Relaxed structures from a DFT study of one Au atom on free-standing pristine monolayer h-BN, at 6% biaxial tension

They can include metastable forms and reference structures, such as a clean host or a free molecule. Learned potentials proposed many of the starting structures, and made any amorphous part.

A slab (AuB36N36, net moment 1 μB), relaxed in r2SCAN+rVV10:
73
Lattice="15.8962 0 0 -7.9481 13.7665 0 0 0 14" pbc="T T F"
N 1.326 0.737 5.838
N 3.973 0.744 5.841
N 6.622 0.744 5.842
N 9.271 0.744 5.842
N 11.921 0.744 5.841
N 14.568 0.737 5.838
B 2.651 1.507 5.842
B 5.299 1.509 5.842
B 7.947 1.509 5.842
B 10.595 1.509 5.842
B 13.242 1.507 5.842
N -0.001 3.039 5.837
N 2.655 3.04 5.838
N 5.3 3.039 5.841
N 7.947 3.039 5.842
N 10.594 3.039 5.841
N 13.238 3.04 5.838
B 3.98 3.805 5.842
B 6.624 3.804 5.842
B 9.27 3.804 5.842
B 11.914 3.805 5.842
N -1.331 5.338 5.839
N 1.328 5.338 5.839
N 3.976 5.335 5.842
N 6.623 5.333 5.842
N 9.271 5.333 5.842
N 11.918 5.335 5.842
B -2.656 6.103 5.842
B -0.001 6.101 5.842
B 2.653 6.103 5.842
B 5.3 6.099 5.842
B 7.947 6.098 5.842
B 10.594 6.099 5.842
N -2.653 7.629 5.841
N -0.001 7.627 5.841
N 2.65 7.629 5.841
N 5.298 7.628 5.842
N 7.947 7.627 5.842
N 10.595 7.628 5.842
B -3.977 8.393 5.842
B -1.327 8.393 5.842
B 1.324 8.393 5.842
B 3.974 8.393 5.842
B 6.623 8.392 5.842
B 9.271 8.392 5.842
N -3.976 9.922 5.842
N -1.326 9.922 5.842
N 1.324 9.922 5.842
N 3.973 9.922 5.842
N 6.622 9.921 5.842
N 9.271 9.921 5.842
B -5.3 10.685 5.842
B -2.651 10.686 5.842
B -0.001 10.687 5.842
B 2.648 10.686 5.842
B 5.297 10.685 5.842
B 7.947 10.684 5.842
N -5.299 12.214 5.841
N -2.651 12.216 5.842
N -0.001 12.216 5.842
N 2.648 12.216 5.842
N 5.297 12.214 5.841
N 7.947 12.213 5.842
B -6.623 12.974 5.842
B -3.975 12.98 5.842
B -1.326 12.981 5.842
B 1.323 12.981 5.842
B 3.972 12.98 5.842
B 6.62 12.974 5.842
B -0.001 1.48 5.861
B -1.351 3.818 5.86
B 1.349 3.818 5.86
Au -0.002 3.025 8.163

A slab (AuB36N36, net moment 1 μB), relaxed in r2SCAN+rVV10:
73
Lattice="15.8962 0 0 -7.9481 13.7665 0 0 0 14" pbc="T T F"
N 1.349 0.756 0.005
N 3.993 0.755 0.008
N 6.64 0.755 0.009
N 9.287 0.755 0.008
N 11.932 0.756 0.006
N 14.588 0.755 0.004
B 0.042 1.534 0.028
B 2.673 1.522 0.009
B 5.317 1.52 0.009
B 7.963 1.52 0.009
B 10.607 1.522 0.009
B 13.238 1.534 0.027
N 5.316 3.05 0.009
N 7.964 3.05 0.009
N 0.021 3.055 0.005
N 2.669 3.051 0.009
N 10.611 3.051 0.009
N 13.259 3.054 0.005
B -1.308 3.818 0.009
B 1.347 3.819 0.009
B 3.993 3.815 0.01
B 6.64 3.815 0.009
B 9.287 3.815 0.01
B 11.934 3.819 0.009
N -1.308 5.344 0.008
N 1.343 5.345 0.008
N 3.992 5.344 0.009
N 6.64 5.343 0.009
N 9.289 5.344 0.009
N 11.937 5.345 0.008
B -2.634 6.109 0.009
B 0.018 6.109 0.009
B 2.668 6.109 0.009
B 5.316 6.108 0.009
B 7.964 6.108 0.009
B 10.613 6.109 0.009
N -2.633 7.638 0.009
N 0.017 7.638 0.009
N 2.666 7.638 0.009
N 5.315 7.637 0.009
N 7.965 7.637 0.009
N 10.614 7.638 0.009
B -3.958 8.403 0.009
B -1.308 8.403 0.009
B 1.342 8.402 0.009
B 3.991 8.401 0.009
B 6.64 8.4 0.01
B 9.29 8.401 0.009
N -3.957 9.932 0.009
N -1.308 9.932 0.009
N 1.342 9.932 0.009
N 3.99 9.93 0.008
N 6.64 9.929 0.009
N 9.29 9.93 0.008
B -5.282 10.696 0.009
B -2.633 10.697 0.009
B 0.017 10.697 0.009
B 2.666 10.696 0.009
B 5.314 10.69 0.009
B 7.967 10.69 0.009
N -5.282 12.227 0.008
N -2.633 12.227 0.009
N 0.017 12.227 0.009
N 2.666 12.227 0.008
N 5.313 12.22 0.006
N 7.967 12.22 0.005
B -6.603 12.99 0.009
B -3.956 12.992 0.009
B -1.308 12.992 0.009
B 1.34 12.992 0.009
B 3.988 12.99 0.009
B 6.64 12.962 0.028
Au 14.602 0.749 2.33

A slab (AuB36N36, net moment 1 μB), relaxed in r2SCAN+rVV10:
73
Lattice="15.8962 0 0 -7.9481 13.7665 0 0 0 14" pbc="T T F"
N 1.328 0.772 0.002
N 3.976 0.768 0.006
N 6.623 0.767 0.006
N 9.271 0.767 0.006
N 11.918 0.768 0.006
N 14.566 0.772 0.002
B -0.001 1.535 0.006
B 2.653 1.536 0.006
B 5.3 1.532 0.007
B 7.947 1.532 0.007
B 10.594 1.532 0.007
B 13.24 1.536 0.006
N -0.001 3.061 0.005
N 2.65 3.062 0.005
N 5.298 3.061 0.006
N 7.947 3.061 0.006
N 10.595 3.061 0.006
N 13.244 3.062 0.005
B -1.327 3.826 0.006
B 1.324 3.826 0.006
B 3.974 3.826 0.006
B 6.623 3.825 0.007
B 9.271 3.825 0.007
B 11.919 3.826 0.006
N -1.326 5.355 0.006
N 1.323 5.355 0.006
N 3.973 5.355 0.006
N 6.622 5.354 0.006
N 9.271 5.354 0.006
N 11.921 5.355 0.006
B -2.651 6.12 0.007
B -0.001 6.12 0.007
B 2.648 6.12 0.007
B 5.297 6.118 0.006
B 7.947 6.117 0.007
B 10.596 6.118 0.006
N -2.651 7.649 0.006
N -0.001 7.649 0.006
N 2.648 7.649 0.006
N 5.297 7.647 0.005
N 7.947 7.646 0.006
N 10.597 7.647 0.005
B -3.975 8.413 0.006
B -1.326 8.414 0.007
B 1.323 8.414 0.007
B 3.972 8.413 0.006
B 6.62 8.407 0.006
B 9.273 8.407 0.006
N -3.975 9.944 0.005
N -1.326 9.944 0.006
N 1.323 9.944 0.006
N 3.973 9.944 0.005
N 6.62 9.937 0.002
N 9.274 9.937 0.002
B -5.297 10.707 0.006
B -2.649 10.709 0.006
B -0.001 10.709 0.007
B 2.647 10.709 0.006
B 5.294 10.707 0.006
B 7.947 10.679 0.024
N -5.293 12.24 0.002
N -2.648 12.239 0.005
N -0.001 12.239 0.006
N 2.646 12.239 0.005
N 5.29 12.24 0.002
N 7.947 12.238 0.001
B -6.599 13.018 0.024
B -3.968 13.005 0.006
B -1.324 13.004 0.006
B 1.322 13.004 0.006
B 3.966 13.005 0.006
B 6.597 13.018 0.024
Au 7.946 12.243 2.327

A slab (AuB36N36, net moment 1 μB), relaxed in r2SCAN+rVV10:
73
Lattice="15.8962 0 0 -7.9481 13.7665 0 0 0 14" pbc="T T F"
N 1.314 0.77 5.837
N 3.971 0.771 5.838
N 6.616 0.771 5.841
N 9.262 0.77 5.842
N 11.909 0.771 5.841
N 14.554 0.771 5.838
B 5.295 1.537 5.842
B 7.939 1.536 5.842
B 10.585 1.536 5.842
B 13.229 1.537 5.842
N -0.015 3.07 5.838
N 2.644 3.07 5.838
N 5.291 3.066 5.842
N 7.939 3.065 5.842
N 10.586 3.065 5.842
N 13.234 3.066 5.842
B -1.34 3.834 5.842
B 1.314 3.833 5.842
B 3.969 3.834 5.842
B 6.615 3.831 5.843
B 9.262 3.83 5.843
B 11.91 3.831 5.843
N -1.337 5.361 5.841
N 1.314 5.359 5.841
N 3.965 5.361 5.841
N 6.614 5.36 5.842
N 9.262 5.359 5.842
N 11.911 5.359 5.842
B -2.661 6.125 5.842
B -0.011 6.125 5.842
B 2.64 6.125 5.842
B 5.29 6.125 5.842
B 7.938 6.124 5.843
B 10.587 6.123 5.843
N -2.66 7.653 5.842
N -0.01 7.653 5.842
N 2.639 7.653 5.842
N 5.289 7.653 5.842
N 7.938 7.652 5.842
N 10.587 7.652 5.842
B -3.984 8.416 5.842
B -1.335 8.418 5.842
B 1.314 8.418 5.842
B 3.964 8.418 5.842
B 6.613 8.416 5.842
B 9.262 8.416 5.843
N -3.984 9.945 5.841
N -1.335 9.948 5.842
N 1.314 9.948 5.842
N 3.964 9.948 5.842
N 6.612 9.945 5.841
N 9.262 9.945 5.842
B -5.308 10.706 5.842
B -2.659 10.711 5.842
B -0.01 10.713 5.842
B 2.639 10.713 5.842
B 5.288 10.711 5.842
B 7.936 10.706 5.842
N -5.307 12.235 5.838
N -2.66 12.242 5.841
N -0.01 12.242 5.842
N 2.639 12.242 5.842
N 5.288 12.242 5.841
N 7.935 12.235 5.838
B -3.981 13.005 5.842
B -1.334 13.008 5.842
B 1.314 13.007 5.842
B 3.962 13.008 5.842
B 6.61 13.005 5.842
B -0.036 1.55 5.86
B 2.664 1.55 5.86
B -6.634 12.978 5.861
Au 1.313 0.769 8.163

A slab (AuB36N36, net moment 1 μB), relaxed in r2SCAN+rVV10:
73
Lattice="15.8962 0 0 -7.9481 13.7665 0 0 0 14" pbc="T T F"
N 7.817 11.957 6.148
B 4.061 3.94 6.239
N 6.649 5.332 6.238
N 4.024 5.433 6.19
N 1.381 5.517 6.213
B 5.33 6.126 6.212
B 7.966 6.062 6.248
B 2.695 6.213 6.188
N 5.288 7.616 6.213
N 7.946 7.57 6.233
N -0.028 7.687 6.249
N 2.639 7.69 6.205
B 6.599 8.32 6.214
B 9.265 8.313 6.24
B 1.293 8.436 6.23
B 3.951 8.392 6.21
N 6.554 9.8 6.191
N 9.242 9.816 6.224
N 1.264 9.938 6.242
N 3.903 9.876 6.212
B 7.869 10.493 6.177
B 5.208 10.574 6.186
B 2.581 10.67 6.23
N 5.149 12.052 6.174
N 2.564 12.184 6.241
B 6.418 12.766 6.208
B 3.877 12.91 6.232
N 9.234 0.728 6.276
N 11.849 0.68 6.277
N 6.601 0.759 6.304
B 5.304 1.549 6.345
B 7.934 1.509 6.284
B 10.569 1.474 6.286
N 7.968 3.03 6.278
N 10.622 3.005 6.308
N 5.339 3.088 6.281
N 2.771 3.279 6.346
B 6.656 3.813 6.263
B 9.301 3.776 6.286
N 9.296 5.297 6.274
N 11.947 5.305 6.315
N -1.321 5.397 6.327
B -2.655 6.112 6.298
B 10.614 6.053 6.284
B 0.004 6.192 6.268
N -2.667 7.634 6.274
N 10.6 7.577 6.264
B -3.994 8.363 6.27
B -1.366 8.425 6.266
N -4.007 9.888 6.276
N -1.382 9.947 6.275
B -5.334 10.597 6.265
B -2.711 10.699 6.294
B -0.063 10.706 6.267
N -5.369 12.122 6.326
N -2.727 12.243 6.333
N -0.068 12.224 6.281
B -1.383 13.003 6.31
B 1.259 12.973 6.267
N 14.317 0.423 6.371
B 13.209 1.374 6.379
N 13.313 3.003 6.438
B 11.97 3.762 6.351
B 1.467 4.084 6.404
B -6.768 12.593 6.355
B -4.044 13.022 6.41
N 3.971 0.823 6.499
B -1.29 3.899 6.506
N 0.156 3.441 6.775
B 2.864 1.85 6.862
Au 0.217 0.51 7.327
B 0.657 2.402 7.557
N 1.833 1.699 7.852

A slab (AuB36N36, net moment 1 μB), relaxed in r2SCAN+rVV10:
73
Lattice="15.8962 0 0 -7.9481 13.7665 0 0 0 14" pbc="T T F"
Au 1.313 0.733 5.837
B -0.028 1.522 8.14
B 2.672 1.522 8.14
B -6.626 12.951 8.139
N 1.322 0.743 8.163
N 3.978 0.744 8.161
N 6.623 0.744 8.159
N 9.27 0.743 8.158
N 11.917 0.744 8.159
N 14.561 0.744 8.162
B 5.303 1.51 8.158
B 7.947 1.509 8.158
B 10.593 1.509 8.158
B 13.237 1.51 8.158
N -0.008 3.043 8.161
N 2.651 3.043 8.161
N 5.299 3.039 8.158
N 7.946 3.038 8.158
N 10.594 3.038 8.158
N 13.241 3.039 8.159
B -1.333 3.807 8.158
B 1.322 3.806 8.158
B 3.976 3.807 8.158
B 6.623 3.804 8.158
B 9.27 3.803 8.158
B 11.917 3.804 8.158
N -1.329 5.334 8.159
N 1.322 5.332 8.159
N 3.973 5.334 8.159
N 6.621 5.332 8.158
N 9.27 5.332 8.158
N 11.918 5.332 8.158
B -2.654 6.098 8.158
B -0.004 6.098 8.158
B 2.647 6.098 8.158
B 5.297 6.098 8.158
B 7.946 6.096 8.158
B 10.594 6.096 8.158
N -2.653 7.626 8.158
N -0.003 7.626 8.158
N 2.647 7.626 8.158
N 5.296 7.626 8.158
N 7.945 7.625 8.158
N 10.595 7.625 8.158
B -3.977 8.389 8.158
B -1.328 8.391 8.158
B 1.322 8.391 8.157
B 3.971 8.391 8.158
B 6.62 8.389 8.158
B 9.27 8.389 8.158
N -3.976 9.918 8.159
N -1.328 9.921 8.158
N 1.322 9.921 8.158
N 3.971 9.92 8.158
N 6.62 9.918 8.159
N 9.27 9.917 8.158
B -5.3 10.678 8.158
B -2.652 10.684 8.158
B -0.003 10.685 8.158
B 2.646 10.685 8.157
B 5.295 10.684 8.158
B 7.943 10.678 8.158
N -5.299 12.208 8.162
N -2.652 12.215 8.159
N -0.003 12.215 8.158
N 2.646 12.215 8.158
N 5.296 12.215 8.159
N 7.943 12.208 8.162
B -3.974 12.978 8.158
B -1.326 12.98 8.158
B 1.322 12.98 8.158
B 3.97 12.98 8.158
B 6.617 12.978 8.158
